Relaxed structures: CoNi4Ag3

In CoNi4Ag3, every Ag atom was replaced by Cu, Pd or Au. Each began in the structure of CoNi4Ag3, and the atoms and the lattice relaxed within its symmetry.

CoNi4Ag3 (Cmmm), spin-polarized, relaxed in r2SCAN (our DFT code):
{"group": "Cmmm", "cell": {"a": 7.183, "b": 7.719, "c": 3.781}, "sites": [["Ag", "2b", 0, 0.5, 0], ["Ag", "4j", 0, 0.2499, 0.5], ["Co", "2a", 0, 0, 0], ["Ni", "4e", 0.25, 0.25, 0], ["Ni", "4h", 0.234, 0, 0.5]]}

CoNi4Ag3 (Cmmm), spin-polarized, relaxed in HSE06 (our DFT code) (doubtful):
{"group": "Cmmm", "cell": {"a": 7.458, "b": 7.766, "c": 3.962}, "sites": [["Ag", "2b", 0, 0.5, 0], ["Ag", "4j", 0, 0.2508, 0.5], ["Co", "2a", 0, 0, 0], ["Ni", "4e", 0.25, 0.25, 0], ["Ni", "4h", 0.2369, 0, 0.5]]}

CoNi4Ag3 (Cmmm), spin-polarized, relaxed in HISS (our DFT code) (doubtful):
{"group": "Cmmm", "cell": {"a": 7.142, "b": 8.043, "c": 4.058}, "sites": [["Ag", "2b", 0, 0.5, 0], ["Ag", "4j", 0, 0.2537, 0.5], ["Co", "2a", 0, 0, 0], ["Ni", "4e", 0.25, 0.25, 0], ["Ni", "4h", 0.2352, 0, 0.5]]}

CoNi4Cu3 (Cmmm), spin-polarized, relaxed in PBEsol (VASP):
{"group": "Cmmm", "cell": {"a": 6.942, "b": 7.064, "c": 3.502}, "sites": [["Co", "2a", 0, 0, 0], ["Cu", "2b", 0, 0.5, 0], ["Cu", "4j", 0, 0.2532, 0.5], ["Ni", "4e", 0.25, 0.25, 0], ["Ni", "4h", 0.2414, 0, 0.5]]}

CoNi4Cu3 (Cmmm), spin-polarized, relaxed in LDA (our DFT code):
{"group": "Cmmm", "cell": {"a": 6.866, "b": 6.967, "c": 3.457}, "sites": [["Co", "2a", 0, 0, 0], ["Cu", "2b", 0, 0.5, 0], ["Cu", "4j", 0, 0.253, 0.5], ["Ni", "4e", 0.25, 0.25, 0], ["Ni", "4h", 0.2419, 0, 0.5]]}

CoNi4Cu3 (Cmmm), spin-polarized, relaxed in HSE06 (our DFT code) (doubtful):
{"group": "Cmmm", "cell": {"a": 7.015, "b": 7.119, "c": 3.798}, "sites": [["Co", "2a", 0, 0, 0], ["Cu", "2b", 0, 0.5, 0], ["Cu", "4h", 0.2407, 0.5, 0.5], ["Ni", "4e", 0.25, 0.25, 0], ["Ni", "4j", 0, 0.2393, 0.5]]}

CoNi4Cu3 (Cmmm), spin-polarized, relaxed in HISS (our DFT code) (doubtful):
{"group": "Cmmm", "cell": {"a": 7.169, "b": 7.198, "c": 3.772}, "sites": [["Co", "2a", 0, 0, 0], ["Cu", "2b", 0, 0.5, 0], ["Cu", "4j", 0, 0.2598, 0.5], ["Ni", "4e", 0.25, 0.25, 0], ["Ni", "4h", 0.2395, 0, 0.5]]}

CoNi4Pd3 (Cmmm), spin-polarized, relaxed in PBEsol (VASP):
{"group": "Cmmm", "cell": {"a": 7.164, "b": 7.372, "c": 3.664}, "sites": [["Co", "2a", 0, 0, 0], ["Ni", "4e", 0.25, 0.25, 0], ["Ni", "4h", 0.2471, 0, 0.5], ["Pd", "2b", 0, 0.5, 0], ["Pd", "4j", 0, 0.2404, 0.5]]}

CoNi4Pd3 (Cmmm), spin-polarized, relaxed in LDA (our DFT code):
{"group": "Cmmm", "cell": {"a": 7.093, "b": 7.3, "c": 3.624}, "sites": [["Co", "2a", 0, 0, 0], ["Ni", "4e", 0.25, 0.25, 0], ["Ni", "4h", 0.247, 0, 0.5], ["Pd", "2b", 0, 0.5, 0], ["Pd", "4j", 0, 0.2402, 0.5]]}

CoNi4Pd3 (Cmmm), spin-polarized, relaxed in HSE06 (our DFT code):
{"group": "Cmmm", "cell": {"a": 7.209, "b": 7.734, "c": 3.798}, "sites": [["Co", "2a", 0, 0, 0], ["Ni", "4e", 0.25, 0.25, 0], ["Ni", "4h", 0.2465, 0, 0.5], ["Pd", "2b", 0, 0.5, 0], ["Pd", "4j", 0, 0.2436, 0.5]]}

CoNi4Au3 (Cmmm), spin-polarized, relaxed in PBEsol (VASP):
{"group": "Cmmm", "cell": {"a": 7.245, "b": 7.641, "c": 3.742}, "sites": [["Au", "2b", 0, 0.5, 0], ["Au", "4j", 0, 0.2385, 0.5], ["Co", "2a", 0, 0, 0], ["Ni", "4e", 0.25, 0.25, 0], ["Ni", "4h", 0.2443, 0, 0.5]]}

CoNi4Au3 (Cmmm), spin-polarized, relaxed in LDA (our DFT code):
{"group": "Cmmm", "cell": {"a": 7.169, "b": 7.571, "c": 3.702}, "sites": [["Au", "2b", 0, 0.5, 0], ["Au", "4j", 0, 0.238, 0.5], ["Co", "2a", 0, 0, 0], ["Ni", "4e", 0.25, 0.25, 0], ["Ni", "4h", 0.2445, 0, 0.5]]}

CoNi4Cu3 (Cmmm), held on the lattice of CoNi4Ag3, spin-polarized, relaxed in r2SCAN (our DFT code):
{"group": "Cmmm", "cell": {"a": 7.182, "b": 7.72, "c": 3.782}, "sites": [["Co", "2a", 0, 0, 0], ["Cu", "2b", 0, 0.5, 0], ["Cu", "4j", 0, 0.2579, 0.5], ["Ni", "4e", 0.25, 0.25, 0], ["Ni", "4h", 0.2359, 0, 0.5]]}

CoNi4Cu3 (Cmmm), held on the lattice of CoNi4Ag3, spin-polarized, relaxed in PBEsol (VASP):
{"group": "Cmmm", "cell": {"a": 7.275, "b": 7.601, "c": 3.689}, "sites": [["Co", "2a", 0, 0, 0], ["Cu", "2b", 0, 0.5, 0], ["Cu", "4j", 0, 0.2532, 0.5], ["Ni", "4e", 0.25, 0.25, 0], ["Ni", "4h", 0.2362, 0, 0.5]]}

CoNi4Cu3 (Cmmm), held on the lattice of CoNi4Ag3, spin-polarized, relaxed in LDA (our DFT code):
{"group": "Cmmm", "cell": {"a": 7.191, "b": 7.517, "c": 3.643}, "sites": [["Co", "2a", 0, 0, 0], ["Cu", "2b", 0, 0.5, 0], ["Cu", "4j", 0, 0.2527, 0.5], ["Ni", "4e", 0.25, 0.25, 0], ["Ni", "4h", 0.2366, 0, 0.5]]}

CoNi4Cu3 (Cmmm), held on the lattice of CoNi4Ag3, spin-polarized, relaxed in HSE06 (our DFT code) (doubtful):
{"group": "Cmmm", "cell": {"a": 7.46, "b": 7.764, "c": 3.961}, "sites": [["Co", "2a", 0, 0, 0], ["Cu", "2b", 0, 0.5, 0], ["Cu", "4j", 0, 0.2597, 0.5], ["Ni", "4e", 0.25, 0.25, 0], ["Ni", "4h", 0.2356, 0, 0.5]]}

CoNi4Cu3 (Cmmm), held on the lattice of CoNi4Ag3, spin-polarized, relaxed in HISS (our DFT code) (doubtful):
{"group": "Cmmm", "cell": {"a": 7.144, "b": 8.042, "c": 4.058}, "sites": [["Co", "2a", 0, 0, 0], ["Cu", "2b", 0, 0.5, 0], ["Cu", "4j", 0, 0.259, 0.5], ["Ni", "4e", 0.25, 0.25, 0], ["Ni", "4h", 0.2421, 0, 0.5]]}
